Relaxed point defects in TmCuW2O8 (P2/c)

Each is one defect in a periodic cell, named by the atoms that it adds and removes. Nearby atoms may have rearranged, and its site needn't be the most stable one. Unless it was free, the lattice is the bulk crystal's, which may come from another functional.

One interstitial H atom (Cu8HO64Tm8W16, atomic moments summing to 1 μB), loosely relaxed in r2SCAN:
97
Lattice="0.5577 5.8457 9.8354 -0.5577 5.8457 -9.8354 -9.9564 5.8457 0.0703" pbc="T T T"
Tm -1.714 6.912 -7.334
Cu -9.164 10.475 -7.335
O -0.832 5.083 -6.265
O -5.781 10.929 -6.241
O -3.411 6.534 -6.053
O -8.049 9.318 -5.971
O -8.344 12.467 -5.951
O -5.645 8.124 -5.858
O -3.029 9.251 -5.947
O -0.655 8.113 -5.829
W -1.545 3.969 -5.041
W -6.519 9.815 -5.021
W -4.055 7.731 -4.796
W -8.996 13.58 -4.704
O -9.9 9.431 -3.9
O -4.913 9.429 -3.938
O -2.182 5.088 -3.785
O -7.133 10.965 -3.775
O -7.493 8.294 -3.735
O -2.411 8.253 -3.684
O -4.678 6.582 -3.522
O -9.659 12.422 -3.498
H -2.514 8.538 -2.746
Tm -3.955 10.729 -2.455
Tm -3.906 4.768 -2.448
Cu -6.361 7.039 -2.433
Tm -8.785 10.566 -2.416
Cu -6.381 12.977 -2.421
Cu -1.241 6.723 -2.241
O -8.009 6.598 -1.274
O -3.032 6.578 -1.303
O -8.002 12.44 -1.284
O -3.027 12.479 -1.332
O -0.279 2.385 -1.094
O -5.575 5.093 -1.057
O -0.545 5.057 -1.117
O -5.287 8.229 -1.074
O -0.272 8.224 -1.133
O -2.83 9.376 -1.08
O -5.605 10.929 -1.063
O -0.576 10.917 -1.148
O -2.831 3.592 -0.932
O -7.827 9.397 -0.874
O -7.823 15.263 -0.894
W -8.728 7.711 -0.052
W -3.772 7.723 -0.119
W -8.716 13.572 -0.083
W -3.745 13.602 -0.114
W -1.249 9.799 0.087
W -6.216 3.965 0.186
W -1.228 3.953 0.15
W -6.218 9.793 0.19
O -2.158 8.135 0.921
O -2.144 2.283 0.972
O -7.11 8.105 1.016
O -7.115 13.961 0.995
O -4.694 3.459 1.141
O -4.412 6.618 1.138
O -4.668 9.314 1.114
O -4.409 12.468 1.11
O -9.391 6.6 1.198
O -9.684 9.278 1.201
O -9.379 12.463 1.171
O -9.708 15.138 1.151
O -1.97 10.93 1.285
O -6.948 5.077 1.399
O -1.941 5.096 1.354
O -6.942 10.914 1.4
Tm -1.119 6.965 2.448
Cu -3.576 4.66 2.478
Tm -6.103 6.894 2.522
Cu -8.594 10.468 2.506
Cu -3.596 10.512 2.479
Tm -6.092 12.752 2.491
O -0.274 5.122 3.571
O -5.271 10.928 3.586
O -2.801 6.61 3.814
O -2.492 9.282 3.804
O -7.495 9.295 3.856
O -7.769 12.477 3.872
O -5.063 8.127 3.983
O -0.082 8.125 3.969
W -0.95 3.996 4.792
W -5.974 9.814 4.81
W -3.446 7.759 5.044
W -8.434 13.594 5.112
O -9.316 9.448 5.932
O -4.353 9.432 5.867
O -1.647 5.079 6.048
O -1.938 8.257 6.035
O -6.931 8.288 6.095
O -6.582 10.964 6.062
O -4.187 6.661 6.273
O -9.136 12.46 6.324
Cu -0.816 7.058 7.389
Tm -8.252 10.625 7.425
O -4.694 8.278 8.743

One interstitial H atom (Cu8HO64Tm8W16, charge +1), loosely relaxed in HSE06:
97
Lattice="0.5577 5.8457 9.8354 -0.5577 5.8457 -9.8354 -9.9564 5.8457 0.0703" pbc="T T T"
O -5.272 9.291 -8.699
Tm -1.64 6.917 -7.379
Cu -9.149 10.429 -7.333
O -0.861 5.103 -6.239
O -5.813 10.924 -6.201
O -3.331 6.62 -5.973
O -8.013 9.297 -5.955
O -8.326 12.496 -5.956
O -3.025 9.218 -5.919
O -5.637 8.079 -5.817
O -0.648 8.121 -5.829
W -1.541 3.968 -5.039
W -6.526 9.824 -4.99
W -4.078 7.734 -4.819
W -8.989 13.582 -4.71
O -9.904 9.425 -3.905
O -4.904 9.422 -3.95
O -2.203 5.068 -3.798
O -7.153 10.956 -3.775
O -2.475 8.241 -3.694
O -7.5 8.307 -3.746
O -4.66 6.617 -3.57
O -9.636 12.415 -3.532
H -2.552 8.508 -2.749
Tm -3.893 4.724 -2.428
Cu -6.369 7.091 -2.428
Tm -8.812 10.57 -2.4
Tm -3.953 10.734 -2.435
Cu -6.383 13.017 -2.417
Cu -1.24 6.725 -2.249
O -8.039 6.58 -1.259
O -3.079 6.557 -1.309
O -8.039 12.421 -1.259
O -3.066 12.459 -1.287
O -0.58 10.896 -1.159
O -0.265 2.402 -1.077
O -0.551 5.035 -1.094
O -5.576 5.071 -1.068
O -5.27 8.248 -1.073
O -0.261 8.241 -1.131
O -2.816 9.354 -1.096
O -5.612 10.913 -1.064
O -2.824 3.575 -0.909
O -7.821 9.39 -0.876
O -7.816 15.256 -0.891
W -8.718 7.716 -0.066
W -3.769 7.718 -0.134
W -8.723 13.577 -0.087
W -3.746 13.602 -0.09
W -1.25 9.799 0.076
W -1.229 3.95 0.167
W -6.218 3.966 0.179
W -6.222 9.791 0.184
O -2.17 8.146 0.902
O -2.147 2.289 0.982
O -7.114 8.115 1.004
O -7.124 13.974 0.983
O -4.409 6.636 1.124
O -4.686 9.293 1.086
O -4.404 12.494 1.145
O -9.724 15.136 1.129
O -9.365 6.61 1.18
O -9.698 9.255 1.199
O -9.381 12.496 1.175
O -1.909 5.111 1.34
O -1.939 10.948 1.259
O -6.905 5.098 1.373
O -6.908 10.93 1.376
Tm -1.126 6.984 2.446
Cu -3.581 4.628 2.483
Tm -6.091 6.906 2.507
Cu -8.593 10.434 2.512
Cu -3.586 10.456 2.45
Tm -6.131 12.744 2.47
O -0.318 5.137 3.602
O -5.262 10.955 3.608
O -2.803 6.637 3.819
O -2.471 9.275 3.813
O -7.47 9.298 3.872
O -7.774 12.492 3.883
O -5.059 8.142 3.987
O -0.071 8.134 3.978
W -0.944 3.99 4.798
W -5.963 9.825 4.8
W -3.452 7.762 5.046
W -8.437 13.592 5.117
O -9.331 9.437 5.927
O -4.36 9.433 5.863
O -1.661 5.039 6.041
O -1.961 8.276 6.027
O -6.585 10.948 6.046
O -6.943 8.303 6.077
O -4.16 6.64 6.247
O -9.11 12.446 6.303
Cu -0.828 7.111 7.398
Tm -8.252 10.614 7.425
O -4.672 8.288 8.765

One interstitial H atom (Cu8HO64Tm8W16, atomic moments summing to 1 μB), loosely relaxed in HSE06:
97
Lattice="0.5577 5.8457 9.8354 -0.5577 5.8457 -9.8354 -9.9564 5.8457 0.0703" pbc="T T T"
O -5.269 9.293 -8.71
Tm -1.746 6.92 -7.312
Cu -9.159 10.455 -7.345
O -0.857 5.1 -6.237
O -5.816 10.953 -6.221
O -3.403 6.584 -6.068
O -8.049 9.321 -5.953
O -8.324 12.49 -5.961
O -3.024 9.236 -5.912
O -5.67 8.139 -5.85
O -0.631 8.123 -5.837
W -1.547 3.97 -5.044
W -6.527 9.826 -5.03
W -4.104 7.733 -4.756
W -8.985 13.577 -4.713
O -9.915 9.422 -3.903
O -4.931 9.435 -3.939
O -2.194 5.061 -3.788
O -7.142 10.944 -3.777
O -2.367 8.194 -3.71
O -7.521 8.316 -3.743
O -4.658 6.563 -3.528
O -9.616 12.398 -3.538
H -2.48 8.528 -2.797
Tm -3.905 4.744 -2.441
Cu -6.381 7.101 -2.422
Tm -8.79 10.553 -2.415
Tm -3.961 10.718 -2.44
Cu -6.38 12.995 -2.418
Cu -1.239 6.729 -2.262
O -3.073 6.562 -1.284
O -8.036 12.416 -1.257
O -3.061 12.463 -1.31
O -8.049 6.581 -1.244
O -0.578 10.893 -1.153
O -0.267 2.405 -1.079
O -0.546 5.039 -1.113
O -5.579 5.075 -1.063
O -0.257 8.233 -1.126
O -5.265 8.255 -1.061
O -2.822 9.368 -1.069
O -5.608 10.915 -1.056
O -2.821 3.587 -0.927
O -7.817 9.392 -0.869
O -7.816 15.253 -0.894
W -3.764 7.73 -0.121
W -8.716 13.573 -0.085
W -3.74 13.608 -0.115
W -8.73 7.716 -0.044
W -1.246 9.796 0.086
W -6.218 3.965 0.179
W -1.225 3.953 0.151
W -6.221 9.797 0.195
O -2.16 8.142 0.918
O -2.15 2.297 0.963
O -7.117 8.118 1.01
O -7.118 13.972 0.986
O -4.407 6.644 1.135
O -4.686 9.307 1.108
O -4.416 12.493 1.097
O -9.715 15.13 1.133
O -9.394 6.632 1.198
O -9.69 9.28 1.182
O -9.379 12.491 1.175
O -1.908 5.112 1.33
O -1.931 10.947 1.256
O -6.907 5.103 1.367
O -6.91 10.935 1.381
Cu -3.575 4.618 2.48
Tm -6.093 6.918 2.511
Tm -1.12 6.963 2.453
Cu -8.592 10.448 2.522
Cu -3.58 10.511 2.491
Tm -6.083 12.765 2.487
O -0.315 5.132 3.611
O -5.301 10.951 3.615
O -2.797 6.63 3.823
O -2.479 9.272 3.817
O -7.467 9.282 3.867
O -7.767 12.51 3.87
O -5.053 8.138 3.986
O -0.08 8.133 3.975
W -0.949 3.968 4.8
W -5.966 9.813 4.809
W -3.45 7.758 5.047
W -8.44 13.598 5.112
O -9.307 9.429 5.926
O -4.36 9.424 5.866
O -1.961 8.269 6.025
O -1.647 5.013 6.069
O -6.932 8.289 6.075
O -6.595 10.936 6.052
O -4.154 6.633 6.247
O -9.109 12.441 6.295
Cu -0.819 7.099 7.388
Tm -8.259 10.618 7.426
O -4.673 8.298 8.748

One interstitial H atom (Cu8HO64Tm8W16, charge -1), loosely relaxed in HSE06:
97
Lattice="0.5577 5.8457 9.8354 -0.5577 5.8457 -9.8354 -9.9564 5.8457 0.0703" pbc="T T T"
O -5.271 9.246 -8.694
Tm -1.692 6.952 -7.345
Cu -9.062 10.557 -7.331
O -0.86 5.086 -6.259
O -5.83 10.936 -6.227
O -3.385 6.571 -6.011
O -3.014 9.189 -6.017
O -8.029 9.269 -6.028
O -8.185 12.556 -6.049
O -5.624 8.091 -5.855
O -0.597 8.116 -5.878
W -1.55 3.93 -5.087
W -6.533 9.778 -5.068
W -4.017 7.703 -4.775
W -8.932 13.573 -4.802
O -9.9 9.392 -3.951
O -4.915 9.389 -4.012
O -2.172 5.061 -3.84
O -7.515 8.222 -3.833
O -2.504 8.17 -3.814
O -7.18 10.849 -3.79
O -4.705 6.593 -3.554
O -9.623 12.414 -3.621
Tm -3.814 4.793 -2.437
Cu -6.319 7.208 -2.365
Cu -1.381 7.155 -2.406
Tm -8.901 10.627 -2.444
Tm -4.047 10.482 -2.344
Cu -6.471 12.932 -2.328
O -8.008 6.603 -1.272
O -3.107 12.376 -1.28
O -0.648 5.069 -1.152
O -3.156 6.634 -1.185
O -5.134 8.635 -1.209
O -0.595 11.009 -1.175
O -8.154 12.432 -1.216
O -0.243 2.423 -1.124
O -5.518 5.012 -1.09
O -0.248 8.368 -1.143
O -5.669 11.123 -1.01
O -5.257 14.071 -1.033
O -2.853 3.531 -0.93
O -7.824 9.444 -0.931
O -2.815 9.46 -0.885
O -7.783 15.264 -0.906
W -8.705 7.723 -0.063
W -3.749 13.543 -0.105
W -3.714 7.828 0.008
W -8.776 13.62 -0.028
W -1.216 3.907 0.094
W -6.247 9.843 0.104
W -1.191 9.914 0.128
W -6.197 3.941 0.155
H -5.218 7.028 0.165
O -2.12 2.245 0.928
O -1.996 8.275 0.936
O -7.125 8.14 0.955
O -7.146 13.968 0.995
O -9.654 9.277 1.133
O -9.595 15.295 1.079
O -9.394 6.632 1.163
O -4.783 9.235 1.169
O -4.386 12.46 1.169
O -9.536 12.605 1.209
O -1.869 4.99 1.342
O -6.794 5.16 1.321
O -1.919 11.018 1.329
O -6.923 10.924 1.375
O -3.718 6.816 1.661
Tm -5.786 6.968 2.338
Cu -3.589 4.527 2.467
Tm -1.437 6.88 2.476
Cu -3.602 10.448 2.49
Cu -8.628 10.496 2.536
Tm -6.109 12.747 2.483
O -5.278 10.947 3.647
O -0.363 5.104 3.653
O -2.493 9.214 3.833
O -7.813 12.457 3.819
O -7.473 9.336 3.894
O -0.139 8.082 3.955
O -2.786 6.542 4.12
O -5.045 8.12 4.079
W -0.993 3.934 4.838
W -5.961 9.815 4.847
W -8.473 13.547 5.072
W -3.499 7.718 5.231
O -9.341 9.4 5.92
O -4.372 9.451 5.954
O -1.729 4.942 6.104
O -6.937 8.286 6.079
O -1.986 8.299 6.128
O -6.622 10.933 6.069
O -9.13 12.399 6.264
O -4.211 6.589 6.401
Cu -0.856 6.99 7.4
Tm -8.293 10.577 7.428

One interstitial H atom (Cu8HO64Tm8W16, charge -2, atomic moments summing to 1 μB), loosely relaxed in HSE06:
97
Lattice="0.5577 5.8457 9.8354 -0.5577 5.8457 -9.8354 -9.9564 5.8457 0.0703" pbc="T T T"
O -5.257 9.246 -8.693
Tm -1.674 6.933 -7.363
Cu -9.059 10.542 -7.359
O -0.845 5.072 -6.276
O -5.839 10.945 -6.227
O -3.38 6.576 -6.039
O -3.026 9.211 -6.036
O -8.025 9.264 -6.03
O -8.195 12.559 -6.042
O -5.622 8.105 -5.878
O -0.596 8.12 -5.891
W -1.538 3.917 -5.101
W -6.529 9.776 -5.073
W -4.01 7.712 -4.803
W -8.937 13.586 -4.799
O -9.887 9.393 -3.951
O -4.911 9.394 -4.017
O -2.16 5.053 -3.872
O -2.494 8.166 -3.856
O -7.503 8.214 -3.834
O -7.179 10.844 -3.792
O -4.719 6.612 -3.588
O -9.637 12.434 -3.616
Tm -3.752 4.907 -2.39
Tm -8.898 10.649 -2.443
Cu -6.302 7.208 -2.342
Cu -1.422 7.158 -2.347
Tm -4.059 10.471 -2.325
Cu -6.475 12.922 -2.318
O -8.004 6.601 -1.273
O -3.093 6.631 -1.25
O -3.112 12.366 -1.273
O -0.201 8.393 -1.187
O -5.174 8.642 -1.186
O -0.594 11.013 -1.18
O -8.157 12.433 -1.211
O -0.259 2.399 -1.116
O -5.519 4.982 -1.11
O -0.634 5.037 -1.149
O -5.69 11.126 -1.016
O -5.268 14.042 -1.011
O -2.855 3.518 -0.929
O -7.85 9.45 -0.927
O -2.785 9.458 -0.938
O -7.761 15.257 -0.91
W -8.707 7.726 -0.072
W -3.753 13.533 -0.097
W -3.784 7.819 0.039
W -8.778 13.631 -0.022
W -1.227 3.898 0.099
W -6.263 9.858 0.127
W -1.216 9.887 0.106
W -6.186 3.932 0.151
H -5.231 6.893 0.164
O -2.126 2.235 0.94
O -1.944 8.256 0.898
O -7.141 8.156 0.964
O -7.143 13.966 1.002
O -9.672 9.261 1.145
O -9.583 15.294 1.051
O -9.376 6.626 1.163
O -4.813 9.296 1.191
O -4.39 12.451 1.181
O -9.547 12.611 1.206
O -1.875 5.002 1.332
O -6.786 5.154 1.318
O -1.91 11.015 1.316
O -6.962 10.948 1.382
O -3.72 6.856 1.717
Tm -5.799 6.978 2.332
Cu -3.593 4.556 2.458
Tm -1.462 6.898 2.464
Cu -8.64 10.484 2.549
Cu -3.589 10.453 2.493
Tm -6.118 12.739 2.486
O -0.37 5.11 3.649
O -5.278 10.957 3.668
O -2.483 9.203 3.818
O -7.81 12.451 3.829
O -7.461 9.34 3.913
O -0.127 8.07 3.955
O -2.786 6.551 4.141
O -5.043 8.121 4.094
W -1.004 3.938 4.83
W -5.942 9.819 4.873
W -8.467 13.542 5.083
W -3.496 7.731 5.25
O -9.348 9.412 5.91
O -4.35 9.472 5.966
O -1.743 4.936 6.099
O -6.939 8.284 6.091
O -1.961 8.289 6.119
O -6.626 10.927 6.092
O -9.126 12.392 6.27
O -4.208 6.6 6.417
Cu -0.859 6.973 7.408
Tm -8.308 10.554 7.448

One interstitial H atom (Cu8HO64Tm8W16, charge -3), loosely relaxed in HSE06:
97
Lattice="0.5577 5.8457 9.8354 -0.5577 5.8457 -9.8354 -9.9564 5.8457 0.0703" pbc="T T T"
O -5.26 9.221 -8.69
Tm -1.633 6.942 -7.402
Cu -9.047 10.561 -7.397
O -0.833 5.072 -6.299
O -5.831 10.947 -6.22
O -3.352 6.604 -6.059
O -3.034 9.238 -6.02
O -8.02 9.269 -6.033
O -8.179 12.576 -6.043
O -5.612 8.111 -5.88
O -0.591 8.123 -5.892
W -1.527 3.917 -5.124
W -6.524 9.779 -5.069
W -3.992 7.722 -4.814
W -8.933 13.593 -4.797
O -9.883 9.4 -3.958
O -4.915 9.395 -4.004
O -2.164 5.057 -3.908
O -2.474 8.156 -3.857
O -7.498 8.213 -3.837
O -7.195 10.843 -3.8
O -4.707 6.616 -3.605
O -9.621 12.43 -3.627
Tm -3.716 4.94 -2.394
Tm -8.909 10.65 -2.429
Cu -6.271 7.244 -2.302
Tm -4.104 10.478 -2.282
Cu -6.494 12.891 -2.312
Cu -1.478 7.134 -2.244
O -8.005 6.605 -1.292
O -3.092 12.365 -1.282
O -0.702 5.051 -1.212
O -3.145 6.641 -1.217
O -0.209 8.394 -1.186
O -5.193 8.639 -1.159
O -0.585 11.017 -1.187
O -8.185 12.434 -1.207
O -0.276 2.406 -1.125
O -5.502 4.957 -1.129
O -5.72 11.149 -1.04
O -5.296 14.017 -0.997
O -2.889 3.502 -0.937
O -7.873 9.447 -0.927
O -2.79 9.451 -0.937
O -7.76 15.259 -0.911
W -8.698 7.734 -0.084
W -3.772 13.508 -0.097
W -8.784 13.636 -0.007
W -6.178 3.923 0.136
W -1.243 3.874 0.054
W -3.806 7.848 0.094
W -1.216 9.878 0.086
H -5.199 6.837 0.173
W -6.29 9.87 0.166
O -2.15 2.23 0.936
O -1.946 8.249 0.897
O -7.136 8.16 0.961
O -7.149 13.966 1.011
O -9.582 15.288 1.046
O -9.694 9.224 1.144
O -9.338 6.605 1.167
O -4.79 9.293 1.176
O -4.394 12.417 1.186
O -9.554 12.607 1.213
O -1.844 4.997 1.309
O -6.77 5.148 1.312
O -1.904 11.007 1.31
O -6.986 10.961 1.421
O -3.705 6.846 1.766
Tm -5.79 6.972 2.329
Cu -3.572 4.557 2.413
Tm -1.474 6.872 2.454
Cu -8.677 10.452 2.53
Cu -3.573 10.455 2.475
Tm -6.11 12.748 2.486
O -0.367 5.112 3.665
O -5.264 10.962 3.674
O -2.482 9.206 3.809
O -7.797 12.457 3.833
O -0.12 8.069 3.946
O -7.454 9.353 3.921
O -5.036 8.129 4.092
O -2.774 6.551 4.16
W -1.008 3.942 4.851
W -5.934 9.826 4.878
W -8.461 13.547 5.08
W -3.489 7.74 5.254
O -9.344 9.413 5.919
O -4.341 9.481 5.972
O -1.753 4.929 6.117
O -6.934 8.292 6.102
O -1.947 8.297 6.114
O -6.618 10.938 6.093
O -9.125 12.396 6.265
O -4.208 6.613 6.419
Cu -0.858 6.99 7.408
Tm -8.297 10.561 7.446

One interstitial S atom (Cu8O64STm8W16, charge -2), loosely relaxed in r2SCAN:
97
Lattice="0.5577 5.8457 9.8354 -0.5577 5.8457 -9.8354 -9.9564 5.8457 0.0703" pbc="T T T"
O -4.61 7.434 -8.063
Tm -1.821 6.984 -7.345
Cu -9.152 10.596 -7.325
O -5.71 10.925 -6.327
O -0.834 5.149 -6.214
O -3.051 9.232 -6.043
O -8.042 9.385 -5.976
O -8.241 12.569 -6.013
O -3.359 6.557 -5.855
O -0.65 8.098 -5.85
O -5.689 8.065 -5.76
W -6.467 9.854 -5.105
W -1.522 4.02 -4.999
W -9 13.583 -4.753
W -4.063 7.738 -4.705
O -7.121 11.094 -3.988
O -9.873 9.495 -3.882
O -4.899 9.48 -3.939
O -2.5 8.222 -3.78
O -2.187 5.125 -3.743
O -7.528 8.417 -3.658
O -4.748 6.625 -3.474
O -9.64 12.417 -3.548
Cu -1.337 6.948 -2.46
Tm -3.89 4.787 -2.393
Cu -6.403 7.047 -2.365
Tm -8.518 10.582 -2.421
Cu -6.37 12.983 -2.384
Tm -4.08 10.685 -2.214
O -6.191 10.638 -1.518
O -8.057 6.501 -1.265
O -3 6.594 -1.312
O -8.025 12.492 -1.274
O -2.969 12.535 -1.34
O -0.433 4.986 -1.218
O -5.681 5.097 -1.183
O -0.313 2.295 -1.13
O -5.227 8.231 -1.063
O -0.296 8.163 -1.056
O -0.545 10.851 -1.135
O -2.83 3.574 -0.955
O -5.27 14.08 -1.017
O -2.827 9.37 -0.89
O -7.865 15.245 -0.883
O -7.98 9.248 -0.829
W -8.818 7.601 -0.047
W -3.731 7.671 -0.047
W -8.701 13.581 -0.016
W -3.745 13.592 -0.027
W -1.176 3.947 0.052
W -1.201 9.753 0.124
W -6.233 4.013 0.165
W -6.327 9.676 0.156
S -4.522 11.223 0.536
O -1.988 2.282 0.821
O -4.624 3.727 0.957
O -7.212 8.015 0.99
O -2.153 8.091 1.038
O -7.048 13.978 1.027
O -4.276 6.38 1.096
O -9.705 9.217 1.18
O -9.311 12.433 1.236
O -9.659 15.079 1.217
O -1.824 5.114 1.28
O -9.458 6.536 1.272
O -4.927 8.804 1.319
O -1.811 10.916 1.344
O -6.936 5.151 1.371
O -7.144 10.734 1.396
Cu -3.48 4.616 2.399
Tm -5.931 7.008 2.413
Tm -6.007 12.568 2.411
Tm -1.058 6.898 2.504
Cu -3.568 10.339 2.467
Cu -8.703 10.373 2.544
O -0.307 5.074 3.663
O -5.234 10.89 3.657
O -2.782 6.672 3.857
O -7.513 9.366 3.919
O -2.508 9.353 3.872
O -7.691 12.583 3.894
O -0.078 8.159 4.006
O -5.083 8.115 4.094
W -1.059 3.941 4.88
W -5.981 9.809 4.879
W -3.443 7.766 5.126
W -8.41 13.658 5.134
O -9.401 9.408 5.965
O -4.365 9.436 5.961
O -1.782 5.031 6.095
O -6.986 8.349 6.15
O -1.926 8.288 6.066
O -6.589 11.017 6.078
O -4.153 6.644 6.343
O -9.128 12.469 6.294
Cu -0.826 7.029 7.353
Tm -8.252 10.563 7.4

One interstitial S atom (Cu8O64STm8W16), loosely relaxed in r2SCAN:
97
Lattice="0.5577 5.8457 9.8354 -0.5577 5.8457 -9.8354 -9.9564 5.8457 0.0703" pbc="T T T"
O -5.306 9.227 -8.642
Tm -1.523 7.026 -7.451
Cu -9.102 10.479 -7.394
O -0.811 5.089 -6.349
O -5.849 10.956 -6.164
O -3.279 6.662 -6.062
O -8.01 9.247 -6.034
O -8.388 12.402 -5.958
O -3.065 9.312 -5.932
O -5.596 8.123 -5.842
O -0.643 8.111 -5.786
W -1.543 3.961 -5.164
W -6.552 9.795 -4.968
W -4.002 7.704 -4.799
W -8.978 13.515 -4.663
O -9.89 9.411 -3.989
O -2.185 5.087 -3.918
O -4.95 9.394 -3.941
O -7.479 8.195 -3.806
O -2.535 8.211 -3.73
O -7.279 10.851 -3.718
O -4.734 6.565 -3.603
O -9.723 12.393 -3.476
Tm -3.777 4.79 -2.459
Cu -1.425 7.003 -2.408
Cu -6.31 7.104 -2.434
Tm -3.916 10.528 -2.422
Cu -6.405 12.748 -2.418
Tm -9.044 10.514 -2.311
O -3.041 12.405 -1.357
O -0.914 5.065 -1.264
O -3.101 6.635 -1.313
O -7.949 6.657 -1.348
O -0.29 8.358 -1.258
O -8.088 12.45 -1.311
O -0.182 2.514 -1.161
O -5.487 5.069 -1.084
O -5.2 8.345 -1.127
O -5.589 11.003 -1.136
O -0.591 11.017 -1.09
O -5.303 14.054 -1.072
O -7.787 15.349 -1.001
O -2.921 3.528 -0.93
O -7.778 9.436 -0.889
O -2.824 9.449 -0.906
W -8.711 13.77 -0.274
W -3.769 13.526 -0.162
W -8.674 7.715 -0.077
W -3.737 7.765 -0.065
W -6.16 9.841 0.131
W -1.248 9.875 0.136
W -1.316 3.94 0.184
W -6.166 3.973 0.16
O -2.198 2.241 0.921
O -2.095 8.107 0.947
O -7.155 14.021 0.923
O -7.104 8.155 0.997
O -9.26 6.457 1.084
O -4.454 6.664 1.149
O -4.649 9.316 1.12
O -4.377 12.431 1.135
O -9.427 12.619 1.052
O -9.65 15.173 1.081
S -9.324 10.857 1.185
O -9.882 8.861 1.333
O -6.677 11.036 1.328
O -2.219 4.981 1.369
O -6.879 5.106 1.364
O -1.934 10.987 1.356
Tm -6.071 12.894 2.434
Tm -1.161 6.767 2.451
Tm -6.14 6.953 2.546
Cu -3.595 10.573 2.472
Cu -3.713 4.556 2.561
Cu -8.383 10.664 3.129
O -5.232 10.96 3.641
O -0.385 5.168 3.837
O -2.808 6.598 3.847
O -2.523 9.298 3.78
O -7.784 12.445 3.795
O -0.105 8.101 3.873
O -7.396 9.175 3.863
O -5.031 8.11 4.011
W -5.9 9.798 4.831
W -1.003 3.902 4.921
W -8.448 13.605 5.049
W -3.446 7.712 5.098
O -4.334 9.415 5.916
O -1.932 8.254 6.029
O -9.271 9.384 5.971
O -6.643 10.887 6.046
O -6.881 8.143 6.089
O -1.589 5.012 6.222
O -4.159 6.56 6.277
O -9.171 12.487 6.271
Cu -0.84 7.055 7.358
Tm -8.348 10.721 7.4

One interstitial S atom (Cu8O64STm8W16, charge -1, atomic moments summing to 0.9 μB), loosely relaxed in r2SCAN:
97
Lattice="0.5577 5.8457 9.8354 -0.5577 5.8457 -9.8354 -9.9564 5.8457 0.0703" pbc="T T T"
O -5.319 9.211 -8.635
Tm -1.51 7.037 -7.467
Cu -9.088 10.495 -7.396
O -0.804 5.086 -6.356
O -5.845 10.948 -6.155
O -3.272 6.666 -6.063
O -8.012 9.249 -6.039
O -8.375 12.411 -5.954
O -3.075 9.315 -5.92
O -5.596 8.118 -5.838
O -0.643 8.109 -5.784
W -1.538 3.955 -5.176
W -6.555 9.789 -4.958
W -3.999 7.705 -4.8
W -8.975 13.523 -4.662
O -9.89 9.41 -3.99
O -2.185 5.09 -3.942
O -4.952 9.392 -3.931
O -7.479 8.189 -3.811
O -2.533 8.208 -3.722
O -7.291 10.846 -3.713
O -4.73 6.563 -3.604
O -9.721 12.396 -3.483
Tm -3.74 4.792 -2.448
Cu -1.421 6.994 -2.4
Cu -6.309 7.09 -2.433
Tm -3.916 10.54 -2.419
Cu -6.414 12.748 -2.405
Tm -9.065 10.514 -2.284
O -3.046 12.399 -1.354
O -0.952 5.079 -1.314
O -7.946 6.645 -1.342
O -3.11 6.649 -1.316
O -0.293 8.381 -1.265
O -8.11 12.442 -1.311
O -0.172 2.497 -1.172
O -5.604 10.994 -1.151
O -5.469 5.066 -1.091
O -5.205 8.343 -1.121
O -0.601 11.033 -1.092
O -5.313 14.042 -1.064
O -7.778 15.348 -1.009
O -2.941 3.507 -0.944
O -7.778 9.422 -0.888
O -2.83 9.459 -0.905
W -8.721 13.773 -0.267
W -3.764 13.534 -0.157
W -8.678 7.707 -0.069
W -3.733 7.774 -0.059
W -6.161 3.968 0.146
W -6.164 9.836 0.13
W -1.25 9.882 0.136
W -1.293 3.93 0.162
O -2.202 2.241 0.929
O -2.087 8.121 0.95
O -7.167 14.024 0.923
O -7.097 8.151 1.004
O -9.435 12.624 1.05
O -9.247 6.43 1.098
O -4.65 9.316 1.123
O -4.37 12.425 1.143
O -9.644 15.192 1.071
O -4.444 6.669 1.158
S -9.315 10.849 1.17
O -9.856 8.833 1.332
O -6.661 11.047 1.316
O -2.219 5.005 1.379
O -6.862 5.105 1.363
O -1.934 10.991 1.361
Tm -1.18 6.705 2.422
Tm -6.066 12.906 2.422
Tm -6.129 6.939 2.541
Cu -3.598 10.584 2.471
Cu -3.714 4.564 2.56
Cu -8.399 10.674 3.129
O -5.234 10.967 3.648
O -0.388 5.161 3.843
O -2.529 9.303 3.78
O -7.778 12.446 3.786
O -2.809 6.609 3.856
O -0.109 8.091 3.866
O -7.401 9.192 3.873
O -5.036 8.116 4.015
W -5.902 9.806 4.84
W -1.01 3.896 4.93
W -8.453 13.601 5.038
W -3.447 7.721 5.102
O -4.332 9.427 5.923
O -1.928 8.254 6.028
O -9.268 9.387 5.973
O -6.879 8.15 6.094
O -6.648 10.894 6.055
O -1.585 5.013 6.233
O -4.164 6.567 6.279
O -9.167 12.48 6.263
Cu -0.838 7.056 7.36
Tm -8.357 10.719 7.411
